Relaxed structures: Pnma TaVO5(100) on Fm-3m MnS(100)

2 cells of TaVO5(100) on 3 of MnS(100), with [001] along [01-1]; the film is strained by +4.5% and −1.3% in the plane and −1.5% along its normal. The learned potential PET-MAD placed the film on the substrate, for up to three pairs of terminations. DFT then relaxed up to 6 Å on each side of the interface, with the rest of the substrate held and the rest of the film rigid, and the same atoms of each slab alone.

The interface (42 Mn, 80 O, 42 S, 16 Ta and 16 V atoms), relaxed in r2SCAN+rVV10:
196
Lattice="0 7.261 0 -10.9381 0 0 0 0 56" pbc="T T F"
S -9.116 1.75 7.042
S -5.47 1.75 7.042
S -1.824 1.75 7.042
S -9.116 5.382 7.042
S -5.47 5.382 7.042
S -1.824 5.382 7.042
Mn -7.295 3.568 7.229
Mn -3.648 3.568 7.229
Mn -0.003 3.568 7.229
Mn -7.294 7.199 7.227
Mn -3.648 7.199 7.227
Mn -0.002 7.199 7.227
Mn -9.116 1.754 9.661
Mn -5.47 1.754 9.661
Mn -1.824 1.754 9.661
S -7.293 3.567 9.745
S -3.647 3.567 9.745
S 0 3.567 9.745
Mn -9.116 5.384 9.661
Mn -5.47 5.384 9.661
Mn -1.824 5.384 9.661
S -7.292 7.198 9.743
S -3.646 7.198 9.743
S 0 7.198 9.743
S -9.115 1.753 12.317
S -5.469 1.753 12.317
S -1.823 1.753 12.317
Mn -7.292 3.568 12.317
Mn -3.646 3.568 12.317
Mn 0 3.568 12.317
S -9.115 5.383 12.317
S -5.469 5.383 12.317
S -1.823 5.383 12.317
Mn -7.292 7.199 12.317
Mn -3.646 7.199 12.317
Mn 0 7.199 12.317
Mn -9.115 1.768 14.89
Mn -5.469 1.768 14.89
Mn -1.823 1.768 14.89
S -7.292 3.584 14.89
S -3.646 3.584 14.89
S 0 3.584 14.89
Mn -9.115 5.399 14.89
Mn -5.469 5.399 14.89
Mn -1.823 5.399 14.89
S -7.292 7.214 14.89
S -3.646 7.214 14.89
S 0 7.214 14.89
S -9.115 1.784 17.463
S -5.469 1.784 17.463
S -1.823 1.784 17.463
Mn -7.292 3.599 17.463
Mn -3.646 3.599 17.463
Mn 0 3.599 17.463
S -9.115 5.415 17.463
S -5.469 5.415 17.463
S -1.823 5.415 17.463
Mn -7.292 7.23 17.463
Mn -3.646 7.23 17.463
Mn 0 7.23 17.463
S -7.292 3.591 19.968
S -3.623 3.59 20.015
S -0.014 3.587 20.012
S -7.287 7.217 19.996
Mn -9.12 1.76 20.119
Mn -5.46 1.768 20.109
Mn -9.135 5.404 20.123
Mn -5.448 5.397 20.13
S -10.933 7.217 20.072
S -3.645 7.216 20.076
Mn -1.817 1.731 20.173
Mn -1.814 5.437 20.193
Mn -7.288 3.638 22.44
Mn -7.284 0.006 22.473
Mn -10.931 3.638 22.489
Mn -3.64 3.638 22.495
S -9.071 1.829 22.643
S -5.507 1.839 22.626
S -9.07 5.384 22.64
S -1.812 1.817 22.726
S -5.504 5.388 22.656
Mn -10.903 0 22.816
Mn -3.66 0.01 22.757
S -1.815 5.398 22.757
O -4.178 0.03 24.781
O -10.347 7.208 24.842
V -4.313 6.826 26.324
O -8.424 5.843 26.407
V -9.896 6.843 26.356
O -5.732 5.814 26.575
O -2.904 5.81 26.604
O -0.223 5.857 27
O -4.384 1.001 27.329
O -9.746 1.065 27.278
Ta -7.165 4.89 27.54
Ta -1.706 4.817 27.734
O -5.867 3.468 27.948
O -0.406 3.39 27.983
O -3.075 3.481 27.988
O -8.541 3.571 27.965
Ta -9.88 2.43 28.695
Ta -4.471 2.424 28.704
O -7.218 5.959 29.023
O -1.86 5.82 29.247
O -0.294 1.034 29.527
O -5.776 1.11 29.617
O -8.498 1.202 29.642
O -3.03 1.178 29.616
V -7.167 0.248 29.948
V -1.702 0.227 29.943
O -9.93 3.358 30.453
O -4.461 3.367 30.451
O -7.168 6.956 31.549
O -1.699 6.956 31.549
V -9.9 3.773 32.152
V -4.431 3.773 32.152
O -8.551 4.719 32.51
O -5.766 4.736 32.519
O -3.082 4.719 32.51
O -0.297 4.736 32.519
O -9.902 2.286 33.044
O -4.433 2.286 33.044
Ta -7.168 6.043 33.285
Ta -1.698 6.043 33.285
O -8.542 7.189 33.942
O -3.073 7.189 33.942
O -5.809 7.201 33.953
O -0.34 7.201 33.953
Ta -9.902 1.087 34.608
Ta -4.433 1.087 34.608
O -7.171 4.843 34.848
O -1.702 4.843 34.848
O -8.508 2.398 35.379
O -5.818 2.41 35.379
O -3.039 2.398 35.379
O -0.349 2.41 35.379
V -7.167 3.355 35.741
V -1.698 3.355 35.741
O -9.902 0.174 36.345
O -4.433 0.174 36.345
O -7.169 3.804 37.405
O -1.7 3.804 37.405
V -9.902 6.985 38.008
V -4.432 6.985 38.008
O -8.556 6.035 38.37
O -5.777 6.032 38.37
O -3.087 6.035 38.37
O -0.308 6.032 38.37
O -9.901 1.212 38.901
O -4.432 1.212 38.901
Ta -7.167 4.716 39.142
Ta -1.698 4.716 39.142
O -8.538 3.567 39.803
O -5.797 3.565 39.799
O -3.069 3.567 39.803
O -0.328 3.565 39.799
Ta -9.902 2.411 40.465
Ta -4.433 2.411 40.465
O -7.169 5.915 40.706
O -1.7 5.915 40.706
O -8.504 1.103 41.235
O -5.819 1.09 41.235
O -3.035 1.103 41.235
O -0.35 1.09 41.235
V -7.166 0.142 41.598
V -1.697 0.142 41.598
O -9.908 3.325 42.201
O -4.439 3.325 42.201
O -7.164 7.016 43.285
O -1.695 7.016 43.285
V -9.887 3.909 43.788
V -4.418 3.909 43.788
O -8.524 4.799 44.1
O -5.774 4.8 44.134
O -3.054 4.799 44.1
O -0.305 4.8 44.134
O -9.867 2.332 44.645
O -4.398 2.332 44.645
Ta -7.16 6.087 45.083
Ta -1.691 6.087 45.083
O -8.569 7.133 45.775
O -5.751 7.131 45.778
O -3.1 7.133 45.775
O -0.282 7.131 45.778
Ta -9.895 1.271 46.134
Ta -4.426 1.271 46.134
O -7.181 4.686 46.418
O -1.712 4.686 46.418
O -8.583 2.165 47.201
O -5.774 2.172 47.152
O -3.114 2.165 47.201
O -0.305 2.172 47.152
V -7.174 3.224 47.447
V -1.705 3.224 47.447
O -7.148 3.672 48.951
O -1.679 3.672 48.951

The strained slab of Pnma TaVO5(100) alone (80 O, 16 Ta and 16 V atoms), relaxed in r2SCAN+rVV10:
112
Lattice="0 7.261 0 -10.9381 0 0 0 0 38.4" pbc="T T F"
O -9.946 0.016 7.124
O -4.508 0.02 7.128
V -9.781 6.861 8.627
V -4.315 6.86 8.627
O -8.322 5.846 8.771
O -2.854 5.843 8.758
O -5.651 5.814 9.091
O -0.185 5.818 9.086
O -9.761 1.087 9.618
O -4.287 1.081 9.623
Ta -7.129 4.902 9.929
Ta -1.663 4.906 9.924
O -5.876 3.429 10.304
O -0.408 3.435 10.305
O -8.539 3.597 10.298
O -3.07 3.598 10.294
Ta -9.879 2.459 10.976
Ta -4.407 2.458 10.977
O -7.244 5.971 11.414
O -1.787 5.977 11.408
O -5.69 1.075 11.93
O -0.221 1.073 11.927
O -8.407 1.274 11.933
O -2.936 1.281 11.94
V -7.117 0.285 12.263
V -1.649 0.286 12.264
O -9.916 3.383 12.78
O -4.447 3.385 12.78
O -7.163 6.971 13.857
O -1.694 6.971 13.857
V -9.895 3.788 14.46
V -4.426 3.788 14.46
O -8.546 4.733 14.818
O -3.077 4.733 14.818
O -5.761 4.751 14.828
O -0.292 4.751 14.828
O -9.897 2.3 15.352
O -4.428 2.3 15.352
Ta -7.162 6.058 15.594
Ta -1.693 6.058 15.594
O -8.537 7.204 16.25
O -5.803 7.216 16.261
O -3.068 7.204 16.25
O -0.334 7.216 16.261
Ta -9.897 1.102 16.916
Ta -4.428 1.102 16.916
O -7.165 4.857 17.156
O -1.696 4.857 17.156
O -8.503 2.413 17.688
O -5.812 2.425 17.688
O -3.034 2.413 17.688
O -0.343 2.425 17.688
V -7.162 3.37 18.049
V -1.692 3.37 18.049
O -9.897 0.189 18.653
O -4.428 0.189 18.653
O -7.164 3.818 19.713
O -1.695 3.818 19.713
V -9.896 7 20.317
V -4.427 7 20.317
O -8.551 6.049 20.679
O -5.771 6.047 20.678
O -3.082 6.049 20.679
O -0.302 6.047 20.678
O -9.896 1.226 21.209
O -4.427 1.226 21.209
Ta -7.162 4.731 21.45
Ta -1.693 4.731 21.45
O -8.532 3.582 22.112
O -5.792 3.579 22.108
O -3.063 3.582 22.112
O -0.323 3.579 22.108
Ta -9.896 2.426 22.773
Ta -4.427 2.426 22.773
O -7.163 5.93 23.014
O -1.694 5.93 23.014
O -8.499 1.118 23.543
O -5.814 1.105 23.544
O -3.03 1.118 23.543
O -0.345 1.105 23.544
V -7.161 0.157 23.906
V -1.692 0.157 23.906
O -9.902 3.34 24.509
O -4.434 3.34 24.509
O -7.159 7.031 25.594
O -1.69 7.031 25.594
V -9.881 3.924 26.097
V -4.412 3.924 26.097
O -8.518 4.814 26.409
O -5.769 4.815 26.442
O -3.049 4.814 26.409
O -0.3 4.815 26.442
O -9.862 2.347 26.953
O -4.393 2.347 26.953
Ta -7.155 6.101 27.392
Ta -1.685 6.101 27.392
O -8.563 7.148 28.083
O -5.746 7.146 28.086
O -3.094 7.148 28.083
O -0.277 7.146 28.086
Ta -9.889 1.286 28.443
Ta -4.42 1.286 28.443
O -7.175 4.7 28.726
O -1.706 4.7 28.726
O -8.578 2.18 29.509
O -5.769 2.187 29.46
O -3.109 2.18 29.509
O -0.3 2.187 29.46
V -7.169 3.239 29.755
V -1.7 3.239 29.755
O -7.143 3.687 31.259
O -1.674 3.687 31.259
